Relaxed structures: P63/mmc SrAgP(10-10) on P63/mmc MoTe2(0001)

3 cells of SrAgP(10-10) on 10 of MoTe2(0001), with [1-21-3] along [5-4-10]; the film is strained by +3.8% and −3.6% in the plane and +0.4% along its normal. The learned potential PET-MAD placed the film on the substrate, for up to three pairs of terminations. DFT then relaxed up to 6 Å on each side of the interface, with the rest of the substrate held and the rest of the film rigid, and the same atoms of each slab alone.

The interface (36 Ag, 40 Mo, 36 P, 36 Sr and 80 Te atoms), relaxed in r2SCAN+rVV10:
228
Lattice="-1.7729 9.2123 0 -10.6375 -6.1415 0 0 0 64" pbc="T T F"
Te -8.87 -5.118 6.554
Te -10.642 -2.047 6.554
Te -7.097 -2.047 6.554
Te -3.551 -2.047 6.554
Te -8.87 1.024 6.554
Te -5.324 1.024 6.554
Te -1.778 1.024 6.554
Te -7.097 4.094 6.554
Te -3.551 4.094 6.554
Te -1.778 7.165 6.554
Mo -10.644 -4.094 8.343
Mo -7.099 -4.094 8.343
Mo -8.871 -1.023 8.343
Mo -5.326 -1.023 8.343
Mo -1.78 -1.023 8.343
Mo -10.644 2.048 8.343
Mo -7.099 2.048 8.343
Mo -3.553 2.048 8.343
Mo -5.326 5.119 8.343
Mo -1.78 5.119 8.343
Te -8.87 -5.118 10.137
Te -10.643 -2.047 10.137
Te -7.098 -2.047 10.137
Te -3.552 -2.047 10.137
Te -8.87 1.024 10.137
Te -5.325 1.024 10.137
Te -1.779 1.024 10.137
Te -7.098 4.094 10.137
Te -3.552 4.094 10.137
Te -1.779 7.165 10.137
Te -10.637 -4.094 13.615
Te -7.092 -4.094 13.615
Te -8.865 -1.024 13.615
Te -5.319 -1.024 13.615
Te -1.773 -1.024 13.615
Te -10.637 2.047 13.615
Te -7.092 2.047 13.615
Te -3.546 2.047 13.615
Te -5.319 5.118 13.615
Te -1.773 5.118 13.615
Mo -8.865 -5.118 15.41
Mo -10.637 -2.047 15.41
Mo -7.092 -2.047 15.41
Mo -3.546 -2.047 15.41
Mo -8.865 1.024 15.41
Mo -5.319 1.024 15.41
Mo -1.773 1.024 15.41
Mo -7.092 4.094 15.41
Mo -3.546 4.094 15.41
Mo -1.773 7.165 15.41
Te -10.637 -4.094 17.206
Te -7.092 -4.094 17.206
Te -8.865 -1.024 17.206
Te -5.319 -1.024 17.206
Te -1.773 -1.024 17.206
Te -10.637 2.047 17.206
Te -7.092 2.047 17.206
Te -3.546 2.047 17.206
Te -5.319 5.118 17.206
Te -1.773 5.118 17.206
Te -8.865 -5.118 20.735
Te -10.637 -2.047 20.735
Te -7.092 -2.047 20.735
Te -3.546 -2.047 20.735
Te -8.865 1.024 20.735
Te -5.319 1.024 20.735
Te -1.773 1.024 20.735
Te -7.092 4.094 20.735
Te -3.546 4.094 20.735
Te -1.773 7.165 20.735
Mo -10.637 -4.094 22.53
Mo -7.092 -4.094 22.53
Mo -8.865 -1.024 22.53
Mo -5.319 -1.024 22.53
Mo -1.773 -1.024 22.53
Mo -10.637 2.047 22.53
Mo -7.092 2.047 22.53
Mo -3.546 2.047 22.53
Mo -5.319 5.118 22.53
Mo -1.773 5.118 22.53
Te -8.865 -5.118 24.325
Te -10.637 -2.047 24.325
Te -7.092 -2.047 24.325
Te -3.546 -2.047 24.325
Te -8.865 1.024 24.325
Te -5.319 1.024 24.325
Te -1.773 1.024 24.325
Te -7.092 4.094 24.325
Te -3.546 4.094 24.325
Te -1.773 7.165 24.325
Te -10.637 -4.085 27.777
Te -7.09 -4.09 27.801
Te -8.874 -1.011 27.791
Te -5.32 -1.034 27.78
Te -10.652 2.033 27.799
Te -7.11 2.045 27.799
Te -3.554 2.056 27.778
Te -5.323 5.118 27.809
Te -1.785 5.128 27.801
Te -3.555 8.162 27.79
Mo -1.779 1.005 29.549
Mo -10.65 -2.031 29.586
Mo -7.099 -2.018 29.587
Mo -3.564 -2.042 29.604
Mo -8.887 1.018 29.605
Mo -5.325 1.003 29.566
Mo -10.647 4.079 29.574
Mo -7.089 4.089 29.602
Mo -3.546 4.099 29.601
Mo -1.787 7.164 29.611
Te -10.661 -4.09 31.328
Te -7.101 -4.074 31.344
Te -3.544 2.027 31.334
Te -8.877 -1.029 31.402
Te -5.329 -1.012 31.401
Te -1.789 -1.009 31.394
Te -7.078 2.025 31.365
Te -10.651 2.051 31.407
Te -5.318 5.113 31.407
Te -1.776 5.111 31.41
Ag -5.938 3.228 33.744
Ag -1.808 2.222 33.764
Ag -10.076 4.2 33.766
P -10.377 -4.493 34.981
P -3.887 2.689 34.997
P -8.008 3.692 35.025
Sr -7.761 -2.939 36.122
Sr -2.365 0.106 36.118
Sr -6.5 1.132 36.11
Sr -10.631 2.155 36.129
Sr -1.262 4.238 36.139
Sr -5.407 5.248 36.137
P -5.063 -1.408 37.262
P -9.204 -0.398 37.264
P -2.7 6.779 37.267
Ag -10.384 -4.491 37.435
Ag -3.884 2.685 37.448
Ag -8.02 3.7 37.469
Ag -7.133 -0.901 38.641
Ag -11.269 0.124 38.646
Ag -4.77 7.289 38.644
P -1.813 2.169 38.725
P -5.948 3.192 38.737
P -10.094 4.214 38.734
Sr -9.792 -2.437 39.937
Sr -4.475 0.634 39.937
Sr -8.611 1.657 39.937
Sr -3.292 4.728 39.937
Sr -7.428 5.751 39.937
Sr -2.111 8.823 39.937
P -7.133 -0.902 41.184
P -11.27 0.121 41.184
Ag -1.815 2.169 41.213
Ag -5.952 3.193 41.213
Ag -10.088 4.216 41.213
P -4.769 7.287 41.184
P -10.384 -4.485 42.51
Ag -5.065 -1.414 42.483
Ag -9.202 -0.39 42.483
P -3.883 2.68 42.51
P -8.02 3.704 42.51
Ag -2.701 6.775 42.483
Sr -7.724 -2.949 43.758
Sr -2.406 0.122 43.759
Sr -6.543 1.146 43.759
Sr -10.68 2.169 43.759
Sr -1.223 4.216 43.758
Sr -5.36 5.239 43.758
Ag -10.384 -4.484 45.035
P -5.065 -1.414 45.006
P -9.201 -0.39 45.006
Ag -3.883 2.681 45.035
Ag -8.02 3.704 45.035
P -2.701 6.775 45.006
Ag -7.134 -0.902 46.305
Ag -11.27 0.122 46.305
P -1.815 2.168 46.332
P -5.952 3.192 46.332
P -10.088 4.215 46.332
Ag -4.77 7.287 46.305
Sr -9.792 -2.437 47.581
Sr -4.475 0.634 47.581
Sr -8.611 1.657 47.581
Sr -3.292 4.728 47.581
Sr -7.428 5.751 47.581
Sr -2.111 8.823 47.581
P -7.133 -0.902 48.828
P -11.27 0.121 48.828
P -4.769 7.287 48.828
Ag -1.815 2.169 48.857
Ag -5.952 3.193 48.857
Ag -10.088 4.216 48.857
Ag -5.065 -1.414 50.127
Ag -9.202 -0.39 50.127
Ag -2.701 6.775 50.127
P -10.384 -4.485 50.154
P -3.883 2.68 50.154
P -8.02 3.704 50.154
Sr -7.724 -2.949 51.403
Sr -2.406 0.122 51.403
Sr -6.543 1.146 51.403
Sr -10.68 2.169 51.403
Sr -1.223 4.216 51.403
Sr -5.36 5.239 51.403
P -5.066 -1.412 52.641
P -9.203 -0.388 52.641
P -2.702 6.777 52.641
Ag -10.381 -4.484 52.686
Ag -3.881 2.681 52.686
Ag -8.018 3.704 52.686
Ag -7.135 -0.904 53.919
Ag -11.271 0.12 53.919
Ag -4.771 7.285 53.919
P -1.815 2.17 54.087
P -5.951 3.193 54.087
P -10.088 4.217 54.087
Sr -9.767 -2.45 55.148
Sr -4.493 0.648 55.15
Sr -8.63 1.672 55.15
Sr -3.267 4.715 55.148
Sr -7.403 5.738 55.148
Sr -2.129 8.837 55.15
P -7.131 -0.902 56.429
P -11.268 0.122 56.429
P -4.767 7.287 56.429
Ag -5.065 -1.419 57.471
Ag -9.202 -0.395 57.471
Ag -2.701 6.77 57.471

The strained slab of P63/mmc SrAgP(10-10) alone (36 Ag, 36 P and 36 Sr atoms), relaxed in r2SCAN+rVV10:
108
Lattice="-1.7729 9.2123 0 -10.6375 -6.1415 0 0 0 38.4" pbc="T T F"
Ag -1.824 2.164 7.399
Ag -5.961 3.188 7.398
Ag -10.098 4.212 7.399
P -10.393 -4.488 8.444
P -3.894 2.673 8.444
P -8.029 3.701 8.444
Sr -7.76 -2.941 9.712
Sr -2.386 0.105 9.711
Sr -6.522 1.129 9.711
Sr -10.659 2.153 9.711
Sr -1.259 4.224 9.712
Sr -5.396 5.247 9.712
P -5.073 -1.418 10.8
P -9.21 -0.394 10.8
P -2.709 6.77 10.799
Ag -10.392 -4.489 10.945
Ag -3.891 2.676 10.945
Ag -8.028 3.699 10.945
Ag -7.142 -0.906 12.191
Ag -11.278 0.118 12.191
P -1.823 2.166 12.233
P -5.959 3.189 12.233
P -10.096 4.213 12.232
Ag -4.778 7.283 12.191
Sr -9.801 -2.441 13.468
Sr -4.483 0.63 13.469
Sr -8.62 1.654 13.469
Sr -3.3 4.724 13.468
Sr -7.437 5.748 13.468
Sr -2.119 8.819 13.469
P -7.142 -0.906 14.716
P -11.279 0.118 14.716
Ag -1.824 2.165 14.744
Ag -5.96 3.189 14.744
Ag -10.097 4.213 14.744
P -4.778 7.283 14.716
P -10.393 -4.489 16.041
Ag -5.074 -1.417 16.014
Ag -9.211 -0.394 16.014
P -3.892 2.676 16.041
P -8.029 3.7 16.041
Ag -2.71 6.771 16.014
Sr -7.733 -2.953 17.29
Sr -2.415 0.118 17.291
Sr -6.552 1.142 17.291
Sr -10.688 2.166 17.291
Sr -1.232 4.212 17.29
Sr -5.369 5.236 17.29
P -5.074 -1.418 18.538
P -9.21 -0.394 18.538
P -2.71 6.771 18.538
Ag -10.393 -4.488 18.566
Ag -3.892 2.677 18.566
Ag -8.029 3.701 18.566
Ag -7.142 -0.906 19.836
Ag -11.279 0.118 19.836
Ag -4.779 7.283 19.836
P -1.824 2.165 19.863
P -5.96 3.188 19.863
P -10.097 4.212 19.863
Sr -9.801 -2.441 21.112
Sr -4.483 0.63 21.113
Sr -8.62 1.654 21.113
Sr -3.3 4.724 21.112
Sr -7.437 5.748 21.112
Sr -2.119 8.819 21.113
P -7.142 -0.906 22.36
P -11.279 0.118 22.36
Ag -1.824 2.165 22.388
Ag -5.96 3.189 22.388
Ag -10.097 4.213 22.388
P -4.778 7.283 22.36
P -10.393 -4.489 23.685
Ag -5.074 -1.417 23.658
Ag -9.211 -0.394 23.658
P -3.892 2.676 23.685
P -8.029 3.7 23.685
Ag -2.71 6.771 23.658
Sr -7.733 -2.953 24.934
Sr -2.415 0.118 24.935
Sr -6.552 1.142 24.935
Sr -10.688 2.166 24.935
Sr -1.232 4.212 24.934
Sr -5.369 5.236 24.934
Ag -10.39 -4.488 26.217
P -5.075 -1.416 26.172
P -9.212 -0.392 26.172
Ag -3.889 2.677 26.217
Ag -8.026 3.701 26.217
P -2.711 6.773 26.172
Ag -7.143 -0.907 27.451
Ag -11.28 0.116 27.451
Ag -4.78 7.281 27.451
P -1.823 2.166 27.619
P -5.96 3.19 27.619
P -10.097 4.213 27.619
Sr -9.776 -2.454 28.68
Sr -4.502 0.645 28.681
Sr -8.639 1.668 28.681
Sr -3.275 4.711 28.68
Sr -7.412 5.735 28.68
Sr -2.138 8.833 28.681
P -7.14 -0.905 29.96
P -11.277 0.118 29.96
P -4.776 7.283 29.96
Ag -5.074 -1.423 31.002
Ag -9.211 -0.399 31.002
Ag -2.71 6.766 31.002
